Relaxed crystal structures

YCu3Ni4O12 (Im-3), relaxed in r2SCAN:
{"group": "Im-3", "cell": {"a": 7.154}, "sites": [["Y", "2a", 0, 0, 0], ["Cu", "6b", 0, 0.5, 0.5], ["Ni", "8c", 0.25, 0.25, 0.25], ["O", "24g", 0, 0.1717, 0.3056]]}

Cu3Ni2SbO6 (C2/m), relaxed in r2SCAN:
{"group": "C2/m", "cell": {"a": 5.286, "b": 9.155, "c": 6.019, "beta": 107.18}, "sites": [["Sb", "2a", 0, 0, 0], ["Ni", "4g", 0, 0.3334, 0], ["Cu", "2d", 0.5, 0, 0.5], ["Cu", "4h", 0, 0.1601, 0.5], ["O", "4i", 0.3843, 0, 0.1801], ["O", "8j", 0.8988, 0.1619, 0.1801]]}

CuNi6O8 (Immm), relaxed in r2SCAN:
{"group": "Immm", "cell": {"a": 5.756, "b": 5.821, "c": 8.434}, "sites": [["Ni", "2a", 0, 0, 0], ["Cu", "2b", 0, 0.5, 0.5], ["Ni", "2d", 0.5, 0, 0.5], ["Ni", "8k", 0.25, 0.25, 0.25], ["O", "4j", 0.5, 0, 0.2669], ["O", "4i", 0, 0, 0.2238], ["O", "8n", 0.233, 0.226, 0]]}

Ni7O8 (Fm-3m), relaxed in r2SCAN:
{"group": "Fm-3m", "cell": {"a": 8.256}, "sites": [["Ni", "4a", 0, 0, 0], ["Ni", "24d", 0, 0.25, 0.25], ["O", "8c", 0.25, 0.25, 0.25], ["O", "24e", 0.227, 0, 0]]}

CuMg4Ni2O8 (P-1), relaxed in r2SCAN:
{"group": "P-1", "cell": {"a": 5.929, "b": 5.927, "c": 5.773, "alpha": 61.16, "beta": 61, "gamma": 59.22}, "sites": [["Ni", "1a", 0, 0, 0], ["Cu", "1b", 0, 0, 0.5], ["Ni", "1c", 0, 0.5, 0], ["Mg", "1d", 0.5, 0, 0], ["Mg", "1e", 0.5, 0.5, 0], ["Mg", "1f", 0.5, 0, 0.5], ["Mg", "1g", 0, 0.5, 0.5], ["O", "2i", 0.2698, 0.2652, 0.235], ["O", "2i", 0.7784, 0.2245, 0.2331], ["O", "2i", 0.2228, 0.7776, 0.2358], ["O", "2i", 0.2207, 0.2217, 0.7796]]}

CuMg4Ni2O8 (P-1), relaxed in r2SCAN+U:
{"group": "P-1", "cell": {"a": 5.934, "b": 5.937, "c": 5.776, "alpha": 61.09, "beta": 61, "gamma": 59.19}, "sites": [["Ni", "1a", 0, 0, 0], ["Cu", "1b", 0, 0, 0.5], ["Ni", "1c", 0, 0.5, 0], ["Mg", "1d", 0.5, 0, 0], ["Mg", "1e", 0.5, 0.5, 0], ["Mg", "1f", 0.5, 0, 0.5], ["Mg", "1g", 0, 0.5, 0.5], ["O", "2i", 0.2698, 0.2655, 0.2347], ["O", "2i", 0.7779, 0.2234, 0.2342], ["O", "2i", 0.2228, 0.7775, 0.2357], ["O", "2i", 0.2213, 0.221, 0.779]]}

CuNi2O2(BO3) (P2/m), relaxed in r2SCAN:
{"group": "P2/m", "cell": {"a": 10.402, "b": 2.969, "c": 5.315, "beta": 95.25}, "sites": [["Ni", "1a", 0, 0, 0], ["Ni", "1f", 0, 0.5, 0.5], ["Ni", "2n", 0.2761, 0.5, 0.2077], ["Cu", "1d", 0.5, 0, 0], ["Cu", "1g", 0.5, 0, 0.5], ["B", "2m", 0.2384, 0, 0.7033], ["O", "2n", 0.0881, 0.5, 0.1788], ["O", "2m", 0.106, 0, 0.6846], ["O", "2m", 0.3018, 0, 0.4872], ["O", "2m", 0.3037, 0, 0.9409], ["O", "2n", 0.4712, 0.5, 0.2456]]}

MgNi2O2(BO3) (P2/m), relaxed in r2SCAN:
{"group": "P2/m", "cell": {"a": 10.428, "b": 2.949, "c": 5.329, "beta": 94.83}, "sites": [["Ni", "1a", 0, 0, 0], ["Ni", "1f", 0, 0.5, 0.5], ["Ni", "2n", 0.2776, 0.5, 0.2102], ["Mg", "1d", 0.5, 0, 0], ["Mg", "1g", 0.5, 0, 0.5], ["B", "2m", 0.232, 0, 0.7061], ["O", "2n", 0.0937, 0.5, 0.175], ["O", "2m", 0.1, 0, 0.6903], ["O", "2m", 0.2952, 0, 0.4889], ["O", "2m", 0.2988, 0, 0.9405], ["O", "2n", 0.4642, 0.5, 0.2446]]}

CuMg3Ni3O8 (P-1), relaxed in r2SCAN:
{"group": "P-1", "cell": {"a": 5.905, "b": 5.817, "c": 5.952, "alpha": 60.03, "beta": 58.85, "gamma": 60.08}, "sites": [["Ni", "1a", 0, 0, 0], ["Cu", "1b", 0, 0, 0.5], ["Ni", "1c", 0, 0.5, 0], ["Mg", "1d", 0.5, 0, 0], ["Ni", "1e", 0.5, 0.5, 0], ["Mg", "1f", 0.5, 0, 0.5], ["Mg", "1g", 0, 0.5, 0.5], ["O", "2i", 0.248, 0.244, 0.256], ["O", "2i", 0.7571, 0.2459, 0.2079], ["O", "2i", 0.2182, 0.7818, 0.2287], ["O", "2i", 0.2294, 0.2303, 0.77]]}

Cu2Mg3Ni2O8 (C2/m), relaxed in r2SCAN:
{"group": "C2/m", "cell": {"a": 8.358, "b": 8.381, "c": 5.855, "beta": 135.46}, "sites": [["Ni", "2a", 0, 0, 0], ["Ni", "2c", 0, 0, 0.5], ["Mg", "2d", 0, 0.5, 0.5], ["Cu", "4e", 0.25, 0.25, 0], ["Mg", "4f", 0.25, 0.25, 0.5], ["O", "4h", 0, 0.2516, 0.5], ["O", "4i", 0.2228, 0, -0.0027], ["O", "4g", 0, 0.2245, 0], ["O", "4i", 0.2299, 0, 0.46]]}

Cu2Mg3Ni2O8 (P-1), relaxed in r2SCAN:
{"group": "P-1", "cell": {"a": 5.884, "b": 5.862, "c": 5.98, "alpha": 59.35, "beta": 59.34, "gamma": 61.17}, "sites": [["Ni", "1a", 0, 0, 0], ["Cu", "1b", 0, 0, 0.5], ["Ni", "1c", 0, 0.5, 0], ["Mg", "1d", 0.5, 0, 0], ["Cu", "1e", 0.5, 0.5, 0], ["Mg", "1f", 0.5, 0, 0.5], ["Mg", "1g", 0, 0.5, 0.5], ["O", "2i", 0.2525, 0.2485, 0.2513], ["O", "2i", 0.7556, 0.248, 0.1932], ["O", "2i", 0.196, 0.8039, 0.2462], ["O", "2i", 0.2317, 0.2322, 0.7679]]}

CuNi4O8 (Cm), relaxed in r2SCAN:
{"group": "Cm", "cell": {"a": 9.344, "b": 5.555, "c": 4.796, "beta": 99.22}, "sites": [["Ni", "2a", 0, 0, 0.5], ["Ni", "4b", 0.0023, 0.2524, -0.0017], ["Ni", "2a", 0.7099, 0, 0.5734], ["Cu", "2a", 0.286, 0, 0.4334], ["O", "4b", 0.1197, 0.2284, 0.3596], ["O", "4b", 0.8819, 0.2292, 0.6444], ["O", "2a", 0.1036, 0, 0.8583], ["O", "2a", 0.8996, 0, 0.1386], ["O", "2a", 0.6129, 0, 0.8917], ["O", "2a", 0.3983, 0, 0.113]]}

Ni5O8 (C2/m), relaxed in r2SCAN:
{"group": "C2/m", "cell": {"a": 9.165, "b": 5.575, "c": 4.776, "beta": 96.19}, "sites": [["Ni", "2c", 0, 0, 0.5], ["Ni", "4g", 0, 0.2524, 0], ["Ni", "4i", 0.7092, 0, 0.5581], ["O", "8j", 0.1197, 0.23, 0.3494], ["O", "4i", 0.1038, 0, 0.8492], ["O", "4i", 0.6115, 0, 0.8854]]}
